Relaxed point defects in Bi4Se3S3 (Pmc21)

Each is one defect in a periodic cell, named by the atoms that it adds and removes. Nearby atoms may have rearranged, and its site needn't be the most stable one. Unless it was free, the lattice is the bulk crystal's, which may come from another functional.

S in place of one Bi atom (Bi23S19Se18, charge +1), loosely relaxed in r2SCAN+rVV10:
60
Lattice="0 11.3119 0 0 0 11.5725 12.1862 0 0" pbc="T T T"
Bi 0.034 1.057 0.016
Bi 4.068 1.054 0.009
Se 0.009 6.943 0.449
Se 4.047 6.944 0.45
Se 8.12 7.007 0.492
S 2.064 2.32 1.224
S 6.125 2.28 1.229
S 10.184 2.28 1.236
Bi 2.03 8.895 1.651
Bi 6.1 8.919 1.694
Bi 10.148 8.91 1.697
Se 0.022 10.787 2.418
Se 4.03 10.788 2.413
Se 8.123 10.777 2.413
S 2.03 5.084 3.134
S 6.144 5.065 3.201
S 10.112 5.061 3.208
Bi 8.125 3.207 3.75
Bi 4.116 3.398 3.74
Bi 12.143 3.389 3.75
S 4.118 7.762 4.161
S 12.163 7.764 4.164
S 8.145 7.859 4.263
Se 2.026 1.279 4.989
Se 6.074 1.337 4.974
Se 10.163 1.337 4.98
Bi 2.033 6.467 5.456
Bi 6.1 6.536 5.488
Bi 10.161 6.533 5.488
Bi 4.051 10.156 5.553
Bi 12.153 10.158 5.557
Bi 8.109 10.387 5.792
Se 8.118 4.283 6.299
Se 0.031 4.353 6.284
Se 4.044 4.357 6.276
S 1.993 9.027 6.888
S 5.99 9.148 7.028
S 10.194 9.14 7.029
S 2.017 1.76 7.197
Bi 6.043 2.488 7.449
Bi 10.177 2.495 7.451
Se 0.255 0.581 8.017
Se 3.796 0.565 8.004
Se 8.117 0.599 8.181
S 2.035 6.305 8.839
S 6.112 6.305 8.911
S 10.139 6.297 8.916
Bi 4.068 8.039 9.516
Bi 12.172 8.039 9.516
Bi 8.128 8.067 9.555
S 4.093 3.455 9.936
S 12.11 3.457 9.946
S 8.105 3.472 9.975
Se 2.036 10.017 10.749
Se 6.084 10.043 10.758
Se 10.182 10.032 10.757
Bi 2.019 4.776 11.065
Bi 6.07 4.75 11.17
Bi 10.149 4.746 11.184
Bi 8.142 0.993 11.555

Se in place of one Bi atom (Bi23S18Se19, charge +1), loosely relaxed in r2SCAN+rVV10:
60
Lattice="0 11.3119 0 0 0 11.5725 12.1862 0 0" pbc="T T T"
Bi 0.029 1.046 0.004
Se 0.005 6.942 0.455
Se 4.051 6.944 0.452
Se 8.122 7 0.491
S 2.064 2.311 1.212
S 6.121 2.278 1.224
S 10.186 2.279 1.231
Bi 2.031 8.896 1.66
Bi 6.096 8.916 1.688
Bi 10.153 8.91 1.692
Se 0.022 10.784 2.411
Se 4.033 10.785 2.404
Se 8.122 10.767 2.421
S 2.028 5.075 3.138
S 6.133 5.072 3.202
S 10.122 5.069 3.203
Bi 4.114 3.382 3.714
Bi 12.14 3.372 3.717
Bi 8.125 3.23 3.76
S 4.111 7.77 4.176
S 12.175 7.772 4.174
S 8.146 7.837 4.277
Se 2.026 1.288 4.907
Se 6.085 1.334 4.97
Se 10.153 1.331 4.978
Bi 2.04 6.486 5.452
Bi 6.107 6.542 5.492
Bi 10.16 6.538 5.49
Bi 4.047 10.188 5.59
Bi 12.156 10.181 5.59
Bi 8.107 10.396 5.787
Se 0.054 4.298 6.277
Se 4.018 4.306 6.27
Se 8.12 4.302 6.294
S 1.995 9.036 6.913
S 5.996 9.134 7.023
S 10.186 9.127 7.024
Se 2.01 1.98 7.186
Bi 6.044 2.458 7.46
Bi 10.169 2.469 7.461
Se 0.191 0.586 8.037
Se 3.862 0.57 8.031
Se 8.118 0.575 8.185
S 2.035 6.295 8.844
S 6.11 6.299 8.906
S 10.141 6.292 8.91
Bi 4.061 8.034 9.518
Bi 12.18 8.03 9.519
Bi 8.126 8.056 9.553
S 4.083 3.46 9.935
S 12.122 3.461 9.947
S 8.105 3.462 9.977
Se 2.036 10.009 10.75
Se 6.087 10.032 10.756
Se 10.181 10.025 10.756
Bi 2.019 4.777 11.084
Bi 10.149 4.75 11.177
Bi 6.071 4.752 11.165
Bi 4.072 1.043 11.567
Bi 8.142 0.992 11.566

Bi in place of one S atom (Bi25S17Se18, charge -1), loosely relaxed in r2SCAN+rVV10:
60
Lattice="0 11.3119 0 0 0 11.5725 12.1862 0 0" pbc="T T T"
Se 0.002 6.974 0.389
Se 4.052 6.972 0.394
Se 8.127 6.966 0.465
S 2.069 2.229 1.083
S 6.113 2.248 1.205
S 10.198 2.254 1.188
Bi 2.032 8.923 1.671
Bi 6.095 8.894 1.711
Bi 10.163 8.894 1.715
Se 4.061 10.774 2.371
Se 8.124 10.761 2.417
Se 12.184 10.783 2.371
Bi 2.026 5.283 2.798
S 6.149 5.036 3.162
S 10.093 5.045 3.163
Bi 4.114 3.287 3.646
Bi 12.128 3.291 3.652
Bi 8.127 3.279 3.767
S 8.152 7.842 4.218
S 4.133 7.855 4.234
S 12.167 7.857 4.232
Se 2.029 1.286 4.934
Se 6.155 1.228 5.049
Se 10.069 1.214 5.053
Bi 2.042 6.552 5.529
Bi 6.117 6.565 5.458
Bi 10.153 6.565 5.464
Bi 4.064 10.339 5.726
Bi 12.156 10.331 5.719
Bi 8.111 10.378 5.803
Se 4.074 4.316 6.203
Se 12.177 4.316 6.208
Se 8.125 4.321 6.285
S 6.03 9.034 7.049
S 10.157 9.04 7.043
S 2.002 9.134 6.973
Bi 2.019 2.388 7.413
Bi 6.074 2.384 7.514
Bi 10.15 2.378 7.514
Se 0.01 0.536 8.173
Se 4.039 0.536 8.168
Se 8.114 0.525 8.261
S 2.038 6.333 8.815
S 6.105 6.265 8.918
S 10.151 6.266 8.906
Bi 4.094 8.07 9.445
Bi 12.162 8.075 9.442
Bi 8.126 8.034 9.509
S 4.117 3.464 9.94
S 12.107 3.47 9.941
S 8.101 3.474 9.993
Se 2.036 9.987 10.728
Se 6.118 9.975 10.768
Se 10.152 9.98 10.772
Bi 2.017 4.771 11.069
Bi 6.078 4.769 11.207
Bi 10.14 4.771 11.193
Bi 0.015 0.974 11.481
Bi 4.102 0.983 11.484
Bi 8.151 0.994 11.552
